Relaxed surfaces of Y2GeO5 (C2/c)

Miller indices refer to the conventional cell with roughly a = 14.9 Å, b = 6.8 Å, c = 10.5 Å, beta = 121.9°. A slab's termination, or an adsorbate's site, needn't be the most stable one. Unless it was free, the lattice is the bulk crystal's, which may come from another functional.

A (10-1) slab with H added as an adsorbate (8 Ge, 1 H, 40 O and 16 Y atoms), relaxed in RPBE with the first 42 atoms held:
65
Lattice="6.9997 0 0 0 13.1429 0 0 0 25.5496" pbc="T T F"
O 0.627 6.4 6.471
O 2.873 12.971 6.471
O 1.612 3.504 6.614
O 1.887 10.076 6.614
Y 1.591 1.423 7.198
Y 1.909 7.995 7.198
Ge 0.865 4.904 7.383
Ge 2.635 11.476 7.383
O 6.524 0.942 7.579
O 3.976 7.514 7.579
O 6.36 4.409 8.263
O 4.139 10.981 8.263
Y 4.309 5.479 8.434
Y 6.191 12.05 8.434
O 2.03 5.531 8.674
O 1.47 12.102 8.674
O 4.076 3.202 9.134
O 6.424 9.774 9.134
Y 6.16 2.309 9.315
Y 4.339 8.88 9.315
O 1.461 2.015 9.438
O 2.039 8.586 9.438
O 6.262 0.044 10.237
O 4.238 6.616 10.237
Ge 2.864 2.725 10.344
Ge 0.636 9.296 10.344
Y 1.783 6.23 10.858
Y 1.716 12.802 10.858
O 3.362 1.255 11.216
O 0.138 7.826 11.216
O 2.468 4.053 11.44
O 1.032 10.624 11.44
O 5.968 2.519 11.61
O 4.532 9.09 11.61
O 6.862 5.317 11.833
O 3.637 11.888 11.833
Y 5.283 0.341 12.192
Y 5.216 6.912 12.192
Ge 6.364 3.847 12.706
Ge 4.135 10.418 12.706
O 2.762 6.527 12.812
O 0.738 13.098 12.812
O 4.952 4.577 13.576
O 5.564 11.107 13.588
Y 2.657 4.251 13.737
Y 0.863 10.808 13.705
O 0.551 3.346 13.92
O 2.938 9.923 13.915
O 4.988 7.568 14.399
O 5.458 0.811 14.592
Y 0.802 1.089 14.619
Y 2.697 7.65 14.614
O 2.851 2.168 14.707
O 0.66 8.706 14.731
O 3.021 5.625 15.47
O 0.619 12.168 15.46
Ge 6.181 8.232 15.65
Ge 4.302 1.709 15.824
Y 5.117 5.21 15.807
Y 5.555 11.736 15.875
O 5.219 3.148 16.367
O 5.485 9.659 16.401
O 6.433 6.759 16.587
O 4.781 13.071 17.38
H 4.239 0.1 18.162

A (10-1) slab with H added as an adsorbate (8 Ge, 1 H, 40 O and 16 Y atoms, net moment 1 μB), relaxed in RPBE with the first 42 atoms held:
65
Lattice="6.9997 0 0 0 13.1429 0 0 0 25.5496" pbc="T T F"
O 0.627 6.4 6.471
O 2.873 12.971 6.471
O 1.612 3.504 6.614
O 1.887 10.076 6.614
Y 1.591 1.423 7.198
Y 1.909 7.995 7.198
Ge 0.865 4.904 7.383
Ge 2.635 11.476 7.383
O 6.524 0.942 7.579
O 3.976 7.514 7.579
O 6.36 4.409 8.263
O 4.139 10.981 8.263
Y 4.309 5.479 8.434
Y 6.191 12.05 8.434
O 2.03 5.531 8.674
O 1.47 12.102 8.674
O 4.076 3.202 9.134
O 6.424 9.774 9.134
Y 6.16 2.309 9.315
Y 4.339 8.88 9.315
O 1.461 2.015 9.438
O 2.039 8.586 9.438
O 6.262 0.044 10.237
O 4.238 6.616 10.237
Ge 2.864 2.725 10.344
Ge 0.636 9.296 10.344
Y 1.783 6.23 10.858
Y 1.716 12.802 10.858
O 3.362 1.255 11.216
O 0.138 7.826 11.216
O 2.468 4.053 11.44
O 1.032 10.624 11.44
O 5.968 2.519 11.61
O 4.532 9.09 11.61
O 6.862 5.317 11.833
O 3.637 11.888 11.833
Y 5.283 0.341 12.192
Y 5.216 6.912 12.192
Ge 6.364 3.847 12.706
Ge 4.135 10.418 12.706
O 2.762 6.527 12.812
O 0.738 13.098 12.812
O 4.951 4.575 13.575
O 5.562 11.109 13.59
Y 2.657 4.251 13.736
Y 0.858 10.805 13.705
O 0.551 3.347 13.92
O 2.935 9.919 13.91
O 4.987 7.562 14.402
O 5.459 0.816 14.592
Y 0.807 1.087 14.619
Y 2.695 7.651 14.614
O 2.855 2.166 14.7
O 0.658 8.703 14.733
O 3.017 5.624 15.469
O 0.632 12.167 15.455
Ge 6.178 8.23 15.654
Ge 4.299 1.704 15.814
Y 5.113 5.21 15.806
Y 5.57 11.74 15.895
O 5.193 3.148 16.362
O 5.485 9.658 16.405
O 6.431 6.756 16.59
O 4.903 13.062 17.436
H 4.401 0.124 18.235

A (10-1) slab with H added as an adsorbate (8 Ge, 1 H, 40 O and 16 Y atoms), relaxed in RPBE with the first 42 atoms held:
65
Lattice="6.9997 0 0 0 13.1429 0 0 0 25.5496" pbc="T T F"
O 0.627 6.4 6.471
O 2.873 12.971 6.471
O 1.612 3.504 6.614
O 1.887 10.076 6.614
Y 1.591 1.423 7.198
Y 1.909 7.995 7.198
Ge 0.865 4.904 7.383
Ge 2.635 11.476 7.383
O 6.524 0.942 7.579
O 3.976 7.514 7.579
O 6.36 4.409 8.263
O 4.139 10.981 8.263
Y 4.309 5.479 8.434
Y 6.191 12.05 8.434
O 2.03 5.531 8.674
O 1.47 12.102 8.674
O 4.076 3.202 9.134
O 6.424 9.774 9.134
Y 6.16 2.309 9.315
Y 4.339 8.88 9.315
O 1.461 2.015 9.438
O 2.039 8.586 9.438
O 6.262 0.044 10.237
O 4.238 6.616 10.237
Ge 2.864 2.725 10.344
Ge 0.636 9.296 10.344
Y 1.783 6.23 10.858
Y 1.716 12.802 10.858
O 3.362 1.255 11.216
O 0.138 7.826 11.216
O 2.468 4.053 11.44
O 1.032 10.624 11.44
O 5.968 2.519 11.61
O 4.532 9.09 11.61
O 6.862 5.317 11.833
O 3.637 11.888 11.833
Y 5.283 0.341 12.192
Y 5.216 6.912 12.192
Ge 6.364 3.847 12.706
Ge 4.135 10.418 12.706
O 2.762 6.527 12.812
O 0.738 13.098 12.812
O 4.98 4.569 13.629
O 5.569 11.133 13.586
Y 2.688 4.291 13.719
Y 0.852 10.779 13.665
O 0.597 3.348 13.897
O 2.921 9.903 13.908
O 4.964 7.607 14.389
O 5.561 0.94 14.468
Y 0.877 1.177 14.553
Y 2.682 7.66 14.626
O 2.908 2.208 14.766
O 0.627 8.775 14.806
O 3.021 5.635 15.477
O 0.459 12.193 15.626
Ge 4.381 1.693 15.701
Ge 6.106 8.287 15.678
Y 5.126 11.752 15.774
Y 5.091 5.191 15.874
O 5.148 3.101 16.433
O 5.337 9.707 16.41
H 1.025 11.93 16.375
O 6.342 6.809 16.621
O 4.038 0.242 16.67

A (10-1) slab (8 Ge, 40 O and 16 Y atoms), relaxed in RPBE with the first 42 atoms held:
64
Lattice="6.9997 0 0 0 13.1429 0 0 0 25.5496" pbc="T T F"
O 0.627 6.4 6.471
O 2.873 12.971 6.471
O 1.612 3.504 6.614
O 1.887 10.076 6.614
Y 1.591 1.423 7.198
Y 1.909 7.995 7.198
Ge 0.865 4.904 7.383
Ge 2.635 11.476 7.383
O 6.524 0.942 7.579
O 3.976 7.514 7.579
O 6.36 4.409 8.263
O 4.139 10.981 8.263
Y 4.309 5.479 8.434
Y 6.191 12.05 8.434
O 2.03 5.531 8.674
O 1.47 12.102 8.674
O 4.076 3.202 9.134
O 6.424 9.774 9.134
Y 6.16 2.309 9.315
Y 4.339 8.88 9.315
O 1.461 2.015 9.438
O 2.039 8.586 9.438
O 6.262 0.044 10.237
O 4.238 6.616 10.237
Ge 2.864 2.725 10.344
Ge 0.636 9.296 10.344
Y 1.783 6.23 10.858
Y 1.716 12.802 10.858
O 3.362 1.255 11.216
O 0.138 7.826 11.216
O 2.468 4.053 11.44
O 1.032 10.624 11.44
O 5.968 2.519 11.61
O 4.532 9.09 11.61
O 6.862 5.317 11.833
O 3.637 11.888 11.833
Y 5.283 0.341 12.192
Y 5.216 6.912 12.192
Ge 6.364 3.847 12.706
Ge 4.135 10.418 12.706
O 2.762 6.527 12.812
O 0.738 13.098 12.812
O 4.96 4.554 13.612
O 5.539 11.127 13.611
Y 2.66 4.261 13.734
Y 0.839 10.834 13.734
O 0.576 3.368 13.915
O 2.923 9.94 13.915
O 5.527 1.034 14.379
O 4.97 7.611 14.374
Y 0.807 1.092 14.618
Y 2.691 7.664 14.616
O 2.86 2.16 14.792
O 0.639 8.732 14.786
O 3.02 5.628 15.471
O 0.477 12.201 15.471
Ge 4.365 1.666 15.67
Ge 6.134 8.24 15.665
Y 5.088 5.148 15.852
Y 5.409 11.721 15.852
O 5.117 3.067 16.433
O 5.384 9.639 16.432
O 4.131 0.173 16.588
O 6.368 6.744 16.579
